Relaxed structures: Fm-3m SrS(100) on P63mc CdSe(10-10)

5 cells of SrS(100) on 3 of CdSe(10-10), with [011] along [1-210]; the film is strained by +1.6% and −0.7% in the plane and +0.1% along its normal. The learned potential PET-MAD placed the film on the substrate, for up to three pairs of terminations. DFT then relaxed up to 6 Å on each side of the interface, with the rest of the substrate held and the rest of the film rigid, and the same atoms of each slab alone.

The strained slab of Fm-3m SrS(100) alone (30 S and 30 Sr atoms), relaxed in r2SCAN+rVV10:
60
Lattice="4.3285 0 0 0 21.146 0 0 0 28.8" pbc="T T F"
S 1.382 2.073 6.892
Sr 3.549 4.187 6.939
S 1.381 6.303 6.891
Sr 3.546 8.416 6.938
S 1.381 10.533 6.894
Sr 3.546 12.645 6.938
S 1.381 14.76 6.892
Sr 3.547 16.874 6.939
S 1.382 18.988 6.892
Sr 3.546 21.102 6.938
Sr 1.38 2.072 9.875
S 3.543 4.187 9.893
Sr 1.38 6.301 9.876
S 3.543 8.417 9.893
Sr 1.38 10.53 9.876
S 3.543 12.645 9.892
Sr 1.379 14.759 9.876
S 3.543 16.875 9.893
Sr 1.38 18.989 9.876
S 3.543 21.105 9.894
S 1.379 2.071 12.896
Sr 3.543 4.185 12.896
S 1.379 6.3 12.896
Sr 3.543 8.414 12.896
S 1.379 10.529 12.896
Sr 3.543 12.643 12.896
S 1.379 14.758 12.896
Sr 3.543 16.873 12.896
S 1.379 18.987 12.896
Sr 3.543 21.102 12.896
Sr 1.379 2.071 15.911
S 3.543 4.185 15.911
Sr 1.379 6.3 15.911
S 3.543 8.414 15.911
Sr 1.379 10.529 15.911
S 3.543 12.643 15.911
Sr 1.379 14.758 15.911
S 3.543 16.873 15.911
Sr 1.379 18.987 15.911
S 3.543 21.102 15.911
S 1.382 2.075 18.913
Sr 3.548 4.189 18.928
S 1.382 6.304 18.913
Sr 3.548 8.418 18.928
S 1.382 10.533 18.913
Sr 3.548 12.647 18.928
S 1.382 14.762 18.913
Sr 3.548 16.877 18.928
S 1.382 18.992 18.913
Sr 3.548 21.106 18.928
Sr 1.382 2.073 21.863
S 3.546 4.189 21.909
Sr 1.382 6.302 21.863
S 3.546 8.418 21.909
Sr 1.382 10.532 21.863
S 3.546 12.647 21.909
Sr 1.382 14.761 21.863
S 3.546 16.877 21.909
Sr 1.382 18.99 21.863
S 3.546 21.106 21.909
